Relaxed structures from a DFT study of a C dangling bond (backed by three Si, a C adatom over a second-layer C) near the interface of SiO2 on the polar faces of 4H-SiC (model 2)

They can include metastable forms and reference structures, such as a clean host or a free molecule. Learned potentials proposed many of the starting structures, and made any amorphous part.

A periodic cell (C91H7O62Si119, charge +1), relaxed in r2SCAN:
279
Lattice="11.0972 0 0 -0.4268 11.089 0 -0.5752 0.4311 25.8088" pbc="T T T"
C 1.587 0.622 0.674
C 9.681 1.322 0.657
C 3.688 2.87 0.695
C 8.819 4.263 0.727
C 5.82 5.071 0.698
C 2.792 5.802 0.717
C 7.072 10.178 0.677
C 4.121 10.985 0.687
C 6.686 2.066 0.766
C 0.703 3.564 0.805
C -0.185 6.511 0.77
C 7.957 7.257 0.766
C 4.963 7.997 0.752
C 1.96 8.739 0.771
C 10.099 9.478 0.773
Si 6.254 0.355 1.349
Si 3.265 1.137 1.331
Si 0.284 1.827 1.338
Si 8.395 2.546 1.338
Si 5.401 3.314 1.312
Si 7.548 5.527 1.334
Si 4.51 6.29 1.336
Si 3.681 9.23 1.302
Si 0.708 9.991 1.334
Si 8.808 10.701 1.291
Si 2.405 4.075 1.373
Si 10.508 4.783 1.395
Si 1.526 7.025 1.375
Si 9.653 7.758 1.368
Si 6.662 8.463 1.363
C 6.248 0.353 3.24
C 3.265 1.113 3.23
C 0.272 1.831 3.237
C 8.39 2.567 3.237
C 5.399 3.328 3.219
C 7.528 5.527 3.237
C 4.529 6.275 3.237
C 3.685 9.249 3.217
C 0.698 9.988 3.236
C 8.789 10.708 3.208
C 2.407 4.063 3.259
C 10.511 4.793 3.275
C 1.544 7.02 3.262
C 9.658 7.754 3.26
C 6.67 8.487 3.254
Si 1.555 0.612 3.864
Si 9.66 1.336 3.855
Si 6.676 2.087 3.851
Si 3.693 2.835 3.864
Si 0.698 3.559 3.876
Si 8.802 4.293 3.87
Si 5.817 5.046 3.855
Si 2.828 5.788 3.876
Si -0.16 6.525 3.881
Si 7.952 7.255 3.868
Si 4.957 8.005 3.853
Si 1.976 8.754 3.856
Si 10.085 9.486 3.85
Si 7.097 10.213 3.86
Si 4.111 10.963 3.856
C 9.663 1.345 5.75
C 6.67 2.091 5.748
C 4.956 8 5.747
C 10.088 9.486 5.747
C 1.553 0.614 5.759
C 3.688 2.829 5.761
C 0.698 3.562 5.769
C 8.803 4.297 5.762
C 5.814 5.042 5.752
C 2.828 5.782 5.764
C -0.155 6.521 5.768
C 7.953 7.254 5.758
C 1.976 8.748 5.752
C 7.099 10.222 5.75
C 4.108 10.964 5.751
Si 10.941 0.118 6.383
Si 7.954 0.863 6.371
Si 4.967 1.598 6.385
Si 1.981 2.335 6.394
Si 10.087 3.069 6.389
Si 7.094 3.814 6.387
Si 4.109 4.555 6.391
Si 1.124 5.289 6.397
Si 9.237 6.021 6.383
Si 6.24 6.765 6.371
Si 3.247 7.509 6.377
Si 0.269 8.251 6.38
Si 8.383 8.987 6.366
Si 5.386 9.727 6.366
Si 2.402 10.47 6.385
C 7.955 0.873 8.268
C 4.968 1.6 8.292
C 1.979 2.336 8.299
C 10.089 3.073 8.294
C 7.094 3.818 8.294
C 4.106 4.556 8.298
C 1.125 5.288 8.302
C 9.245 6.016 8.279
C 6.241 6.763 8.269
C 3.24 7.505 8.272
C 0.268 8.248 8.283
C 8.383 8.987 8.258
C 5.385 9.724 8.261
C 2.399 10.47 8.289
C -0.586 11.207 8.289
Si 7.101 10.233 8.843
Si 1.545 0.613 8.915
Si 9.66 1.353 8.91
Si 6.676 2.095 8.913
Si 3.686 2.831 8.921
Si 0.698 3.565 8.925
Si 8.807 4.299 8.914
Si 5.81 5.046 8.915
Si 2.826 5.787 8.925
Si -0.15 6.522 8.914
Si 7.964 7.25 8.851
Si 4.945 7.99 8.859
Si 1.972 8.742 8.901
Si 10.085 9.478 8.894
Si 4.112 10.958 8.893
C 7.966 7.247 10.726
C 4.943 7.981 10.742
C 7.102 10.232 10.715
C 1.539 0.615 10.817
C 9.659 1.352 10.816
C 6.682 2.094 10.822
C 3.686 2.832 10.821
C 0.695 3.57 10.825
C 8.803 4.3 10.818
C 5.806 5.042 10.829
C 2.823 5.792 10.841
C -0.147 6.525 10.822
C 1.978 8.746 10.798
C 10.087 9.473 10.795
C 4.116 10.956 10.791
Si 6.671 8.49 11.216
Si 6.259 0.358 11.39
Si 3.255 1.1 11.423
Si 10.508 4.8 11.45
Si 7.521 5.544 11.405
Si 9.654 7.744 11.405
Si 3.692 9.224 11.396
Si 0.701 9.972 11.431
Si 8.798 10.706 11.386
Si 0.26 1.855 11.466
Si 8.389 2.577 11.478
Si 5.392 3.309 11.469
Si 2.401 4.062 11.467
Si 4.527 6.274 11.457
Si 1.556 7.043 11.475
C 6.663 8.473 13.005
C 6.278 0.34 13.305
C 3.267 1.083 13.311
C 10.495 4.814 13.344
C 7.504 5.562 13.307
C 9.635 7.742 13.342
C 3.725 9.225 13.306
C 0.695 9.969 13.332
C 8.788 10.675 13.286
C 0.245 1.865 13.395
C 8.401 2.574 13.428
C 5.399 3.292 13.397
C 2.404 4.063 13.371
C 1.557 7.082 13.404
C 4.53 6.272 13.454
Si 7.889 7.314 13.807
Si 5.045 8.022 13.836
Si 7.083 10.129 13.787
Si 1.54 0.617 13.929
Si 10.08 9.458 13.886
Si 4.15 10.954 13.866
Si 9.66 1.276 14.017
Si 6.696 2.046 14.003
Si 3.667 2.796 13.966
Si 0.678 3.604 14.006
Si 8.791 4.348 13.976
Si 5.835 5.027 13.979
Si 2.779 5.793 14.048
Si -0.162 6.533 13.966
Si 2.023 8.833 14.033
C 6.682 8.503 14.704
H 1.503 0.614 15.394
O 9.955 9.42 15.508
O 4.266 10.869 15.486
O 9.712 0.898 15.635
O 6.757 1.881 15.625
O 3.596 2.678 15.587
O 0.679 3.869 15.647
O 8.621 4.53 15.607
O 6.021 5.048 15.605
O -0.055 6.414 15.601
O 2.495 5.75 15.686
O 2.228 9.23 15.657
Si 1.001 5.359 16.284
Si 3.174 10.27 16.529
Si 9.586 10.618 16.512
Si 7.33 4.832 16.558
O 2.92 0.534 17.146
Si 3.562 2.047 17.07
Si 6.588 2.118 17.224
O 8.313 10.202 17.437
O 7.551 6.094 17.509
O -0.245 10.79 17.488
O 5.058 1.915 17.642
O 7.053 3.617 17.556
O 4.018 9.541 17.677
O 0.824 5.478 17.872
O 2.762 3.104 17.994
O 7.506 1.214 18.153
O 5.795 7.728 18.428
Si 7.92 11.088 18.754
O 0.75 1.821 18.851
Si 6.908 6.657 18.882
Si 4.494 8.566 18.858
Si 0.175 0.361 18.962
O 3.291 7.533 19.084
Si 1.922 2.778 19.346
O 9.731 0.448 19.455
Si 0.538 5.407 19.476
O 8.099 7.464 19.586
O 6.327 5.503 19.893
O 10.104 5.773 19.874
O -0.502 8.361 19.924
O 7.056 10.384 19.905
O 1.08 3.986 19.982
O 0.681 10.645 20.01
O 3.772 5.228 20.305
Si 9.501 7.225 20.316
O 4.769 9.323 20.265
O 5.302 0.792 20.359
O 2.929 2.112 20.407
O 1.411 6.438 20.354
Si 2.994 6.638 20.383
Si 5.693 10.555 20.76
Si 5.228 4.836 20.897
Si 0.198 9.43 20.937
Si 4.356 1.857 21.114
O 5.235 3.226 21.067
O 3.494 7.382 21.721
O 1.401 8.853 21.824
O 9.179 7.452 21.893
O 10.141 9.901 21.978
O 6.029 10.619 22.346
O 5.384 5.424 22.405
O 3.989 1.21 22.558
Si 2.705 8.418 22.661
Si 9.351 8.777 22.821
O 3.548 9.725 23.088
O 8.007 9.404 23.415
Si 6.996 10.646 23.642
Si 3.098 11.184 23.626
O 8.137 1.006 23.774
Si 5.505 4.705 23.842
O 1.482 11.06 23.864
O 4.581 3.372 24.034
O 7.019 4.191 23.962
O 2.441 7.639 24.049
O -0.425 1.142 24.087
O 1.891 2.496 24.127
O 2.703 4.939 24.059
O 10.236 8.312 24.094
O 9.366 3.378 24.207
O 0.447 6.023 24.235
O 8.957 6.018 24.213
Si 1.09 1.158 24.621
Si 9.283 1.805 24.597
Si 3.071 3.469 24.653
Si 8.39 4.584 24.691
Si 1.991 6.228 24.689
Si 10.255 6.834 24.748
O 6.237 10.379 25.05
O 4.15 0.555 25.053
O 5.223 5.774 25.051
H 6.106 2.44 25.481
H 0.126 4.017 25.519
H 7.361 7.715 25.478
H 4.425 8.417 25.466
H 1.35 9.156 25.486
H 9.55 9.864 25.491

A periodic cell (C91H7O62Si119, net moment 1 μB), relaxed in r2SCAN:
279
Lattice="11.0972 0 0 -0.4268 11.089 0 -0.5752 0.4311 25.8088" pbc="T T T"
C 1.587 0.621 0.672
C 9.681 1.32 0.655
C 3.688 2.869 0.693
C 8.819 4.261 0.725
C 5.82 5.071 0.697
C 2.792 5.801 0.715
C 4.962 7.996 0.749
C 7.071 10.176 0.675
C 4.121 10.984 0.685
C 6.686 2.064 0.763
C 0.703 3.563 0.803
C -0.186 6.509 0.768
C 7.956 7.255 0.764
C 1.959 8.738 0.768
C 10.099 9.476 0.771
Si 6.253 0.354 1.349
Si 3.265 1.136 1.332
Si 0.283 1.825 1.339
Si 8.395 2.544 1.339
Si 5.401 3.313 1.313
Si 7.548 5.526 1.335
Si 4.51 6.289 1.337
Si 3.681 9.228 1.303
Si 0.707 9.99 1.335
Si 8.807 10.698 1.292
Si 2.404 4.074 1.373
Si 10.507 4.781 1.396
Si 1.526 7.024 1.376
Si 9.652 7.757 1.369
Si 6.662 8.462 1.363
C 6.247 0.351 3.238
C 3.265 1.112 3.227
C 0.272 1.829 3.234
C 8.39 2.564 3.234
C 5.399 3.327 3.216
C 7.528 5.525 3.234
C 4.528 6.274 3.234
C 3.684 9.247 3.214
C 0.698 9.986 3.233
C 8.789 10.706 3.205
C 2.407 4.062 3.256
C 10.511 4.791 3.272
C 1.544 7.018 3.259
C 9.658 7.753 3.257
C 6.67 8.485 3.251
Si 1.555 0.61 3.867
Si 9.66 1.334 3.857
Si 6.676 2.085 3.853
Si 3.693 2.834 3.866
Si 0.698 3.557 3.878
Si 8.802 4.291 3.873
Si 5.816 5.045 3.858
Si 2.827 5.786 3.878
Si -0.16 6.523 3.884
Si 7.952 7.254 3.87
Si 4.957 8.003 3.856
Si 1.976 8.753 3.859
Si 10.084 9.484 3.854
Si 7.096 10.21 3.862
Si 4.111 10.96 3.858
C 9.664 1.342 5.746
C 6.669 2.089 5.744
C 5.814 5.04 5.748
C 4.955 7.998 5.744
C 1.975 8.746 5.749
C 10.088 9.484 5.744
C 7.099 10.219 5.746
C 4.107 10.962 5.748
C 1.553 0.612 5.757
C 3.688 2.827 5.758
C 0.699 3.561 5.766
C 8.803 4.295 5.758
C 2.827 5.78 5.761
C -0.155 6.52 5.766
C 7.952 7.252 5.754
Si 10.941 0.115 6.388
Si 7.954 0.861 6.373
Si 4.967 1.595 6.389
Si 1.981 2.333 6.398
Si 10.087 3.066 6.391
Si 7.094 3.812 6.39
Si 4.109 4.553 6.396
Si 1.124 5.288 6.402
Si 9.238 6.019 6.386
Si 6.239 6.764 6.375
Si 3.246 7.506 6.381
Si 0.268 8.249 6.386
Si 8.382 8.985 6.37
Si 5.385 9.724 6.37
Si 2.402 10.467 6.389
C 7.955 0.871 8.262
C 4.968 1.596 8.289
C 1.979 2.333 8.296
C 10.09 3.069 8.289
C 7.095 3.817 8.289
C 4.105 4.554 8.295
C 1.126 5.287 8.301
C 9.246 6.014 8.273
C 6.239 6.761 8.265
C 3.237 7.502 8.267
C 0.268 8.247 8.283
C 8.382 8.985 8.254
C 5.384 9.72 8.258
C 2.399 10.467 8.287
C -0.587 11.204 8.287
Si 1.545 0.61 8.919
Si 9.659 1.35 8.914
Si 6.677 2.094 8.915
Si 3.687 2.828 8.924
Si 0.698 3.564 8.927
Si 8.808 4.297 8.915
Si 5.809 5.046 8.92
Si 2.828 5.787 8.935
Si -0.151 6.521 8.921
Si 7.963 7.248 8.858
Si 4.942 7.986 8.87
Si 1.974 8.739 8.912
Si 10.082 9.474 8.903
Si 7.099 10.23 8.851
Si 4.112 10.953 8.901
C 7.962 7.243 10.716
C 4.928 7.973 10.736
C 7.097 10.228 10.707
C 1.54 0.613 10.814
C 9.659 1.347 10.812
C 6.684 2.093 10.816
C 3.687 2.829 10.817
C 0.697 3.568 10.82
C 8.807 4.297 10.811
C 5.805 5.042 10.821
C 2.827 5.791 10.843
C -0.147 6.526 10.821
C 1.98 8.744 10.801
C 10.083 9.47 10.798
C 4.116 10.949 10.788
Si 6.641 8.478 11.242
Si 6.26 0.352 11.39
Si 3.26 1.094 11.424
Si 10.511 4.801 11.448
Si 7.52 5.546 11.398
Si 9.645 7.742 11.418
Si 3.702 9.211 11.427
Si 0.701 9.967 11.434
Si 8.79 10.698 11.399
Si 0.261 1.852 11.463
Si 8.392 2.575 11.475
Si 5.396 3.311 11.465
Si 2.404 4.062 11.466
Si 4.535 6.285 11.489
Si 1.56 7.042 11.484
C 6.838 8.526 12.97
C 6.285 0.339 13.293
C 3.275 1.082 13.308
C 10.504 4.814 13.34
C 7.512 5.563 13.287
C 3.727 9.22 13.31
C 0.697 9.973 13.328
C 8.815 10.704 13.299
C 0.254 1.869 13.386
C 8.407 2.577 13.423
C 5.407 3.292 13.389
C 2.403 4.056 13.366
C 4.532 6.261 13.44
C 1.573 7.078 13.411
C 9.673 7.734 13.356
Si 7.905 7.324 13.785
Si 7.103 10.122 13.771
Si 1.547 0.619 13.92
Si 10.086 9.462 13.884
Si 4.16 10.936 13.857
Si 9.675 1.287 14.016
Si 6.699 2.039 13.989
Si 3.675 2.796 13.955
Si 0.683 3.599 13.995
Si 8.793 4.357 13.96
Si 5.838 5.04 13.96
Si 2.798 5.784 14.046
Si -0.14 6.533 13.969
Si 2.031 8.845 14.035
Si 4.784 7.952 14.305
C 6.589 8.464 14.548
H 1.503 0.633 15.385
O 9.966 9.432 15.511
O 4.262 10.88 15.487
O 9.728 0.923 15.644
O 6.758 1.884 15.618
O 3.601 2.691 15.58
O 0.671 3.846 15.643
O 8.632 4.539 15.596
O 6.027 5.046 15.593
O -0.043 6.399 15.606
O 2.5 5.706 15.687
O 2.17 9.289 15.663
Si 1.006 5.334 16.274
Si 7.337 4.839 16.537
Si 3.16 10.287 16.52
Si 9.592 10.634 16.502
Si 3.568 2.064 17.06
O 2.923 0.558 17.154
Si 6.592 2.131 17.21
O 8.321 10.217 17.436
O 7.074 3.625 17.545
O 7.55 6.097 17.502
O -0.246 10.8 17.494
O 5.062 1.948 17.643
O 3.994 9.566 17.688
O 0.824 5.454 17.869
O 2.765 3.118 17.995
O 7.492 1.222 18.157
O 5.798 7.743 18.423
Si 7.92 11.101 18.745
Si 4.49 8.578 18.842
O 0.749 1.833 18.86
Si 6.904 6.662 18.866
Si 0.17 0.374 18.96
O 3.298 7.534 19.077
Si 1.928 2.787 19.342
O 9.726 0.467 19.457
Si 0.542 5.404 19.468
O 8.096 7.46 19.585
O 6.319 5.513 19.886
O 10.108 5.773 19.873
O -0.507 8.364 19.924
O 7.063 10.389 19.902
O 1.091 3.992 19.996
O 0.671 10.656 20.016
O 3.767 5.229 20.309
O 1.41 6.446 20.341
Si 9.5 7.223 20.309
O 4.769 9.327 20.259
O 5.31 0.797 20.361
O 2.933 2.114 20.406
Si 2.993 6.642 20.373
Si 5.697 10.554 20.751
Si 5.228 4.842 20.891
Si 0.191 9.436 20.934
Si 4.36 1.86 21.109
O 5.238 3.231 21.069
O 3.488 7.386 21.716
O 1.394 8.859 21.823
O 9.179 7.448 21.889
O 10.134 9.9 21.979
O 6.031 10.613 22.341
O 5.386 5.428 22.402
O 3.992 1.211 22.555
Si 2.7 8.42 22.655
Si 9.348 8.771 22.818
O 3.545 9.725 23.087
O 8.004 9.396 23.416
Si 6.996 10.641 23.638
Si 3.099 11.185 23.622
O 8.141 1 23.771
Si 5.505 4.707 23.838
O 1.482 11.063 23.86
O 4.58 3.374 24.03
O 7.018 4.192 23.959
O 2.436 7.639 24.044
O -0.424 1.144 24.084
O 1.891 2.497 24.125
O 2.703 4.939 24.058
O 10.235 8.307 24.091
O 9.363 3.374 24.204
O 0.447 6.021 24.233
O 8.957 6.014 24.21
Si 1.091 1.159 24.621
Si 9.282 1.802 24.597
Si 3.072 3.47 24.653
Si 8.389 4.582 24.692
Si 1.99 6.228 24.688
Si 10.255 6.831 24.748
O 5.223 5.774 25.047
O 6.235 10.38 25.046
O 4.149 0.554 25.05
H 6.106 2.438 25.479
H 0.125 4.015 25.517
H 7.361 7.713 25.476
H 4.424 8.415 25.463
H 1.349 9.155 25.483
H 9.549 9.863 25.488

A periodic cell (C91H7O62Si119, charge +1), relaxed in HSE06:
279
Lattice="11.0972 0 0 -0.4268 11.089 0 -0.5752 0.4311 25.8088" pbc="T T T"
C 1.586 0.625 0.693
C 9.68 1.321 0.671
C 3.687 2.873 0.716
C 8.818 4.263 0.745
C 5.819 5.074 0.706
C 2.792 5.806 0.735
C 7.073 10.177 0.675
C 4.12 10.985 0.691
C 6.684 2.068 0.783
C 0.701 3.566 0.821
C -0.186 6.512 0.787
C 7.957 7.257 0.785
C 4.962 7.999 0.77
C 1.96 8.741 0.789
C 10.099 9.477 0.79
Si 3.267 1.138 1.344
Si 5.401 3.318 1.329
Si 3.681 9.233 1.321
Si 8.805 10.7 1.304
Si 6.253 0.354 1.357
Si 0.282 1.828 1.352
Si 8.395 2.545 1.353
Si 2.402 4.078 1.388
Si 10.506 4.784 1.411
Si 7.546 5.527 1.351
Si 4.511 6.292 1.353
Si 1.525 7.027 1.392
Si 9.652 7.759 1.386
Si 6.663 8.466 1.376
Si 0.707 9.993 1.351
C 6.247 0.353 3.248
C 3.266 1.114 3.24
C 0.271 1.832 3.248
C 8.389 2.567 3.248
C 5.399 3.331 3.231
C 7.527 5.528 3.25
C 4.528 6.276 3.25
C 3.684 9.251 3.231
C 0.697 9.99 3.248
C 8.788 10.708 3.218
C 2.406 4.065 3.271
C 10.51 4.794 3.288
C 1.544 7.021 3.275
C 9.658 7.755 3.274
C 6.67 8.489 3.265
Si 1.556 0.614 3.872
Si 9.66 1.337 3.863
Si 6.675 2.087 3.857
Si 3.693 2.837 3.871
Si 0.697 3.56 3.884
Si 8.801 4.293 3.879
Si 5.816 5.047 3.866
Si 2.827 5.789 3.885
Si -0.161 6.525 3.891
Si 7.951 7.256 3.876
Si 4.956 8.006 3.862
Si 1.975 8.756 3.865
Si 10.084 9.488 3.859
Si 7.096 10.214 3.868
Si 4.111 10.964 3.864
C 1.553 0.616 5.764
C 9.663 1.346 5.755
C 6.669 2.092 5.752
C 3.687 2.83 5.766
C 0.698 3.563 5.774
C 8.802 4.297 5.767
C 5.814 5.042 5.758
C 2.827 5.783 5.77
C -0.155 6.522 5.774
C 7.952 7.255 5.763
C 4.955 8.001 5.753
C 1.975 8.749 5.757
C 10.088 9.488 5.752
C 7.099 10.223 5.755
C 4.107 10.966 5.756
Si 10.941 0.119 6.386
Si 7.954 0.865 6.372
Si 4.967 1.599 6.388
Si 1.98 2.336 6.397
Si 10.087 3.07 6.391
Si 7.094 3.814 6.389
Si 4.109 4.556 6.394
Si 1.123 5.29 6.4
Si 9.237 6.021 6.385
Si 6.239 6.766 6.373
Si 3.246 7.509 6.379
Si 0.268 8.252 6.382
Si 8.382 8.988 6.367
Si 5.386 9.728 6.367
Si 2.402 10.471 6.387
C 7.955 0.875 8.265
C 4.968 1.601 8.291
C 1.979 2.337 8.299
C 10.089 3.073 8.292
C 7.094 3.819 8.293
C 4.105 4.556 8.297
C 1.125 5.289 8.301
C 9.246 6.016 8.276
C 6.24 6.763 8.268
C 3.238 7.505 8.27
C 0.267 8.248 8.282
C 8.383 8.988 8.256
C 5.384 9.725 8.259
C 2.399 10.471 8.287
C -0.587 11.208 8.288
Si 7.965 7.25 8.845
Si 7.101 10.235 8.835
Si 1.544 0.614 8.912
Si 9.66 1.355 8.906
Si 6.676 2.097 8.909
Si 3.686 2.832 8.917
Si 0.697 3.566 8.921
Si 8.806 4.299 8.909
Si 5.809 5.047 8.911
Si 2.826 5.788 8.921
Si -0.151 6.523 8.91
Si 4.944 7.99 8.852
Si 1.971 8.743 8.896
Si 10.085 9.479 8.89
Si 4.111 10.96 8.888
C 7.968 7.247 10.716
C 4.942 7.98 10.731
C 7.103 10.235 10.704
C 1.538 0.616 10.81
C 9.659 1.353 10.808
C 6.682 2.096 10.815
C 3.685 2.833 10.814
C 0.694 3.571 10.819
C 8.802 4.301 10.81
C 5.805 5.042 10.821
C 2.822 5.793 10.833
C -0.148 6.526 10.814
C 1.977 8.747 10.789
C 10.087 9.474 10.788
C 4.116 10.957 10.781
Si 6.67 8.491 11.197
Si 6.259 0.359 11.377
Si 3.255 1.1 11.412
Si 10.507 4.802 11.44
Si 7.52 5.546 11.392
Si 4.526 6.275 11.447
Si 9.654 7.746 11.396
Si 3.692 9.224 11.381
Si 0.7 9.972 11.421
Si 8.798 10.706 11.375
Si 0.261 1.855 11.457
Si 8.39 2.578 11.468
Si 5.392 3.309 11.46
Si 2.401 4.062 11.457
Si 1.556 7.044 11.464
C 6.663 8.473 12.98
C 6.279 0.34 13.287
C 3.268 1.081 13.296
C 10.493 4.816 13.331
C 7.503 5.565 13.289
C 9.634 7.744 13.33
C 3.726 9.222 13.285
C 0.695 9.968 13.319
C 8.786 10.676 13.272
C 0.246 1.866 13.381
C 8.402 2.576 13.413
C 5.399 3.293 13.386
C 2.404 4.063 13.359
C 4.527 6.274 13.435
C 1.557 7.084 13.387
Si 7.886 7.317 13.781
Si 5.047 8.022 13.806
Si 7.081 10.127 13.761
Si 4.151 10.95 13.843
Si 1.541 0.616 13.911
Si -0.162 6.534 13.949
Si 10.077 9.461 13.874
Si 9.662 1.277 14
Si 6.698 2.045 13.983
Si 3.667 2.792 13.954
Si 0.678 3.607 13.989
Si 8.787 4.352 13.96
Si 5.834 5.032 13.958
Si 2.776 5.794 14.029
Si 2.026 8.831 14.011
C 6.679 8.503 14.665
H 1.508 0.609 15.377
O 9.949 9.429 15.494
O 4.275 10.852 15.46
O 9.717 0.9 15.614
O 6.766 1.876 15.602
O 3.592 2.664 15.573
O 0.677 3.877 15.627
O 8.607 4.54 15.588
O 6.016 5.069 15.581
O -0.055 6.418 15.581
O 2.24 9.217 15.633
O 2.49 5.753 15.665
Si 0.999 5.364 16.262
Si 7.316 4.839 16.538
Si 3.19 10.249 16.503
Si 9.584 10.627 16.498
Si 3.571 2.019 17.049
O 2.931 0.509 17.118
Si 6.591 2.116 17.196
O 8.312 10.222 17.426
O 7.025 3.621 17.523
O 7.532 6.085 17.508
O -0.254 10.799 17.481
O 5.068 1.88 17.609
O 4.038 9.518 17.645
O 0.822 5.477 17.851
O 2.782 3.064 17.992
O 7.523 1.24 18.134
O 5.802 7.716 18.456
Si 7.921 11.108 18.742
O 0.766 1.803 18.865
Si 6.912 6.638 18.893
Si 4.505 8.573 18.853
Si 0.17 0.353 18.96
O 3.297 7.551 19.087
Si 1.94 2.761 19.344
O 9.729 0.46 19.446
Si 0.553 5.4 19.456
O 8.114 7.434 19.586
O 6.342 5.491 19.913
O 10.121 5.753 19.873
O -0.501 8.335 19.936
O 7.054 10.414 19.893
O 1.102 3.983 19.953
O 0.658 10.621 20.008
O 4.773 9.354 20.244
O 3.793 5.252 20.311
O 1.424 6.431 20.33
Si 9.509 7.196 20.322
O 5.313 0.816 20.385
O 2.936 2.113 20.423
Si 3.001 6.651 20.38
Si 5.7 10.572 20.76
Si 5.235 4.845 20.918
Si 0.183 9.413 20.943
Si 4.357 1.866 21.14
O 5.226 3.239 21.099
O 3.485 7.401 21.719
O 1.385 8.851 21.837
O 9.178 7.425 21.897
O 10.122 9.875 21.978
O 6.039 10.615 22.346
O 5.384 5.434 22.426
O 3.988 1.216 22.58
Si 2.693 8.423 22.668
Si 9.337 8.751 22.822
O 3.529 9.732 23.095
O 7.992 9.379 23.41
Si 7.002 10.634 23.646
Si 3.091 11.188 23.641
O 8.155 0.986 23.782
Si 5.503 4.713 23.862
O 1.479 11.072 23.883
O 7.014 4.201 23.982
O -0.419 1.158 24.104
O 4.579 3.384 24.06
O 2.7 4.944 24.084
O 2.439 7.637 24.053
O 10.215 8.301 24.103
O 1.898 2.502 24.152
O 9.351 3.372 24.222
O 8.96 6.009 24.233
O 0.447 6.029 24.257
Si 1.092 1.169 24.641
Si 9.282 1.801 24.61
Si 3.071 3.478 24.677
Si 8.386 4.581 24.71
Si 1.989 6.234 24.706
Si 10.252 6.83 24.767
O 4.145 0.533 25.073
O 5.222 5.77 25.077
O 6.258 10.38 25.063
H 6.103 2.45 25.499
H 0.122 4.02 25.535
H 7.363 7.712 25.498
H 4.421 8.417 25.485
H 1.352 9.158 25.505
H 9.553 9.858 25.509
